Relaxed point defects in NaBaLaWO6 (Pnnn)

Each is one defect in a periodic cell, named by the atoms that it adds and removes. Nearby atoms may have rearranged, and its site needn't be the most stable one. Unless it was free, the lattice is the bulk crystal's, which may come from another functional.

One O vacancy (Ba8La8Na8O47W8), loosely relaxed in r2SCAN:
79
Lattice="8.3996 8.4693 0 8.3996 -8.4693 0 8.3996 0 -8.483" pbc="T T T"
W 16.794 -0.027 -8.471
O 20.618 -2.381 -8.407
La 21.121 -0.071 -8.441
W 8.406 -0.009 -8.443
La 12.59 -0.03 -8.421
O 12.284 -2.374 -8.282
O 17.017 -1.952 -8.287
O 17.213 6.569 -8.35
O 14.453 -4.11 -8.184
O 14.915 -0.215 -8.079
O 14.438 4.441 -7.973
O 23.403 -0.358 -7.885
Na 10.544 2.07 -6.661
O 12.225 -4.527 -6.627
O 8.914 0.222 -6.596
O 17.1 0.205 -6.568
O 12.123 3.974 -6.649
Ba 14.672 -6.304 -6.363
Na 14.854 -2.218 -6.45
Ba 18.92 -1.983 -6.358
Ba 14.74 2.109 -6.355
Ba 10.474 -2.238 -6.288
Na 18.91 2.158 -6.251
O 17.292 -4.479 -6.165
O 17.082 3.999 -6.191
O 12.106 0.16 -6.059
O 20.689 0.41 -6.113
Na 14.773 6.269 -6.103
O 14.861 -4.142 -4.726
O 14.433 -0.23 -4.659
O 12.74 6.596 -4.694
O 14.853 4.262 -4.616
O 8.42 -2.309 -4.514
O 6.097 0.141 -4.473
W 16.865 -4.191 -4.291
O 12.219 -1.879 -4.255
La 8.496 0.116 -4.253
La 12.503 4.265 -4.292
W 16.763 4.254 -4.277
W 12.619 8.454 -4.258
La 12.673 -4.222 -4.211
W 12.582 0.014 -4.195
La 16.761 -0.017 -4.177
O 7.967 2.369 -4.166
O 12.861 1.916 -4.126
O 16.596 2.286 -4.13
O 10.199 5.024 -4.15
O 10.232 -4.261 -3.973
O 19.079 -0.24 -4.006
O 12.504 -6.584 -3.867
O 10.754 0.273 -3.599
O 8.131 4.75 -2.484
O 8.039 -4.009 -2.396
O 4.466 -0.338 -2.348
O 13.085 -0.17 -2.312
Na 14.679 -2.073 -2.194
Ba 6.247 1.981 -2.191
Ba 14.687 2.227 -2.172
Na 10.755 -6.368 -2.13
Na 6.299 -2.158 -2.1
Ba 10.449 -2.11 -2.099
Ba 10.566 6.417 -1.971
O 13.127 -4.061 -1.867
O 8.061 -0.287 -1.875
O 12.893 4.493 -1.929
O 16.364 -0.241 -1.846
Na 10.651 1.917 -1.708
O 10.765 -4.55 -0.574
O 1.852 0.333 -0.453
O 10.69 4.002 -0.44
O 10.292 0.077 -0.293
O 12.798 2.287 -0.255
O 8.151 1.874 -0.216
O 7.967 -6.608 -0.082
O 4.514 2.287 -0.134
La 8.343 4.256 -0.071
La 8.471 -4.289 0.001
W 4.206 4.208 -0.009
W 12.572 4.191 -0.013

One O vacancy (Ba8La8Na8O47W8, charge +2), loosely relaxed in r2SCAN:
79
Lattice="8.3996 8.4693 0 8.3996 -8.4693 0 8.3996 0 -8.483" pbc="T T T"
W 8.436 -0.028 -8.482
W 16.82 -0.023 -8.48
W 20.956 4.138 -8.481
O 20.546 -2.441 -8.38
La 21.195 -0.195 -8.437
O 14.463 -4.196 -8.296
O 17.075 -1.925 -8.308
O 17.225 6.56 -8.28
O 12.347 -2.425 -8.22
O 14.941 -0.247 -8.069
O 14.372 4.44 -7.855
O 23.447 -0.321 -7.811
Na 10.674 1.965 -6.947
Na 18.972 2.037 -6.91
Na 14.716 -2.324 -6.774
O 8.978 0.296 -6.62
O 12.031 3.933 -6.628
Ba 14.664 -6.365 -6.489
O 12.486 -4.537 -6.507
O 17.1 0.184 -6.51
Ba 18.898 -1.981 -6.363
Ba 14.694 2.066 -6.4
Ba 10.521 -2.248 -6.265
O 16.911 -4.234 -6.17
Na 14.769 6.237 -6.167
O 12.292 0.21 -6.062
O 20.701 0.378 -6.082
O 16.973 3.943 -6.099
O 12.831 6.575 -4.676
O 8.212 -2.286 -4.608
O 15.076 -3.31 -4.535
La 8.47 0.053 -4.377
O 6.112 0.237 -4.428
O 14.478 0.202 -4.352
O 14.846 4.011 -4.413
W 16.669 -4.183 -4.286
O 12.503 -1.864 -4.27
La 12.457 4.229 -4.347
W 12.62 8.437 -4.255
La 12.587 -4.287 -4.192
W 8.356 -4.187 -4.245
W 12.573 0.027 -4.213
La 16.884 0.198 -4.19
O 10.016 4.98 -4.192
O 7.991 2.496 -4.146
O 10.274 -3.95 -4.045
O 19.13 -0.349 -3.946
O 12.46 1.945 -3.896
O 12.484 -6.613 -3.783
O 10.685 0.009 -3.753
O 16.944 2.4 -3.759
Na 6.412 -2.024 -2.489
Na 14.555 -1.982 -2.534
O 8.086 -3.757 -2.385
O 8.151 4.615 -2.413
O 4.533 -0.412 -2.341
O 12.91 -0.164 -2.231
Ba 14.615 2.191 -2.213
Na 10.661 -6.435 -2.11
Ba 10.476 -2.076 -2.067
Ba 6.246 1.887 -2.112
O 8.121 -0.202 -1.874
Na 11.013 1.702 -1.936
O 12.625 4.371 -1.89
Ba 10.536 6.327 -1.933
O 13.145 -4.118 -1.834
O 16.394 -0.321 -1.842
O 10.762 -4.653 -0.558
O 1.889 0.286 -0.461
O 10.313 0.179 -0.201
O 12.777 2.217 -0.153
O 7.994 -6.625 -0.15
La 8.449 -4.283 -0.124
O 8.08 1.882 -0.093
O 4.53 2.239 -0.071
La 4.237 -0.132 -0.009
O 10.648 3.964 -0.032
W 4.187 4.158 -0.01
La 8.257 4.274 -0.023

One O vacancy (Ba8La8Na8O47W8), relaxed in HSE06:
79
Lattice="8.3996 8.4693 0 8.3996 -8.4693 0 8.3996 0 -8.483" pbc="T T T"
La 21.208 -0.12 -8.481
W 8.471 0.044 -8.457
O 17.212 -1.839 -8.376
O 20.646 -2.408 -8.253
O 17.226 6.611 -8.307
O 12.229 -2.425 -8.224
O 14.405 -4.101 -8.077
O 14.412 4.391 -8.057
O 15.052 -0.251 -7.995
O 23.467 -0.27 -7.906
Na 10.654 1.975 -6.935
Na 18.966 2.017 -6.91
O 12.193 -4.616 -6.608
O 8.93 0.296 -6.584
O 12.184 3.879 -6.601
O 17.215 0.28 -6.543
Ba 14.717 2.129 -6.458
Ba 14.731 -6.313 -6.395
Ba 18.895 -1.968 -6.314
Ba 10.486 -2.073 -6.227
Na 14.638 6.202 -6.23
O 16.939 -4.094 -6.148
Na 14.676 -2.531 -6.14
O 12.398 0.334 -6.08
O 20.759 0.322 -6.074
O 16.939 4.025 -6.13
O 7.977 -2.266 -4.612
O 12.848 -1.896 -4.573
O 12.814 6.537 -4.585
O 14.76 3.992 -4.454
O 14.692 -4.4 -4.438
O 6.072 0.247 -4.367
O 14.521 0.329 -4.353
La 12.459 -4.381 -4.279
W 16.818 -4.195 -4.266
La 8.464 0.099 -4.292
La 12.389 4.147 -4.294
W 16.69 4.358 -4.271
W 12.637 -0.029 -4.238
La 16.917 0.219 -4.228
O 8.103 2.354 -4.225
W 12.619 8.424 -4.233
O 10.126 5.042 -4.129
O 10.14 -3.747 -4.037
O 10.745 -0.37 -4.002
O 19.116 -0.37 -3.987
O 16.909 2.462 -3.892
O 12.353 -6.678 -3.714
O 12.346 1.832 -3.747
Na 14.559 -2.326 -2.719
Na 6.184 -2.184 -2.723
O 7.969 -3.828 -2.384
O 8.138 4.568 -2.408
O 4.491 -0.451 -2.312
O 12.89 -0.4 -2.312
Ba 6.293 2.164 -2.272
Ba 14.679 2.202 -2.25
Ba 10.569 -2.073 -1.982
Na 10.757 -6.449 -1.869
O 12.868 -4.027 -1.864
O 8.187 -0.082 -1.864
O 12.82 4.443 -1.879
Ba 10.547 6.417 -1.947
O 16.556 -0.144 -1.835
Na 10.879 1.977 -1.787
O 10.689 -4.557 -0.369
O 1.975 0.28 -0.307
O 10.679 3.889 -0.344
O 10.376 0.275 -0.226
O 4.485 2.264 -0.184
O 12.87 2.257 -0.223
O 8.082 -6.538 -0.099
La 8.35 -4.145 -0.072
O 8.099 1.94 -0.109
La 4.379 -0.144 -0.009
W 8.459 0.048 -0.005
W 4.17 4.173 -0.004
W 12.557 4.17 -0.001
La 8.356 4.311 -0.044

One O vacancy (Ba8La8Na8O47W8, charge +2), relaxed in HSE06:
79
Lattice="8.3996 8.4693 0 8.3996 -8.4693 0 8.3996 0 -8.483" pbc="T T T"
W 16.818 -0.019 -8.477
W 20.962 4.143 -8.479
O 20.57 -2.436 -8.381
La 21.181 -0.184 -8.449
O 14.464 -4.201 -8.308
O 17.067 -1.919 -8.307
O 17.211 6.563 -8.293
O 12.359 -2.42 -8.22
O 14.938 -0.229 -8.091
O 23.438 -0.311 -7.853
O 14.379 4.432 -7.889
Na 10.662 1.972 -6.927
Na 18.973 2.045 -6.905
Na 14.71 -2.317 -6.757
O 8.948 0.28 -6.621
O 12.056 3.95 -6.626
Ba 14.658 -6.384 -6.518
O 12.507 -4.522 -6.506
O 17.076 0.162 -6.503
Ba 18.903 -1.991 -6.372
Ba 14.691 2.062 -6.426
Ba 10.511 -2.244 -6.273
O 16.913 -4.245 -6.16
Na 14.754 6.244 -6.183
O 12.311 0.2 -6.063
O 20.717 0.349 -6.077
O 16.959 3.95 -6.092
O 8.201 -2.288 -4.601
O 12.826 6.575 -4.641
O 15.09 -3.348 -4.508
La 8.467 0.044 -4.371
O 6.106 0.243 -4.42
O 14.846 4.006 -4.404
W 16.684 -4.208 -4.282
O 12.518 -1.861 -4.273
O 14.477 0.203 -4.347
La 12.456 4.221 -4.346
W 12.622 8.438 -4.252
La 12.565 -4.285 -4.2
W 8.351 -4.18 -4.248
W 12.579 0.023 -4.219
La 16.886 0.225 -4.19
O 8.004 2.477 -4.156
O 10.019 4.972 -4.191
O 10.27 -3.936 -4.055
O 19.127 -0.342 -3.958
O 12.464 1.94 -3.916
O 12.487 -6.612 -3.793
O 10.688 -0.01 -3.792
O 16.945 2.41 -3.767
Na 6.392 -2.041 -2.47
Na 14.555 -1.991 -2.528
O 8.101 -3.771 -2.385
O 8.178 4.57 -2.409
O 4.515 -0.391 -2.338
O 12.889 -0.152 -2.236
Ba 14.606 2.184 -2.213
Na 10.659 -6.429 -2.1
Ba 10.481 -2.063 -2.064
Ba 6.25 1.878 -2.099
O 8.144 -0.182 -1.865
Na 10.991 1.714 -1.939
O 12.615 4.364 -1.881
Ba 10.545 6.336 -1.941
O 13.122 -4.13 -1.835
O 16.416 -0.311 -1.843
O 10.761 -4.632 -0.53
O 1.886 0.274 -0.438
O 10.305 0.17 -0.177
O 8.012 -6.622 -0.15
La 8.45 -4.274 -0.119
O 8.098 1.886 -0.082
O 4.52 2.249 -0.069
O 12.771 2.229 -0.146
La 4.242 -0.123 -0.015
W 0.035 -0.024 -0.005
O 10.661 3.993 -0.017
W 4.188 4.161 -0.012
La 8.273 4.267 -0.019
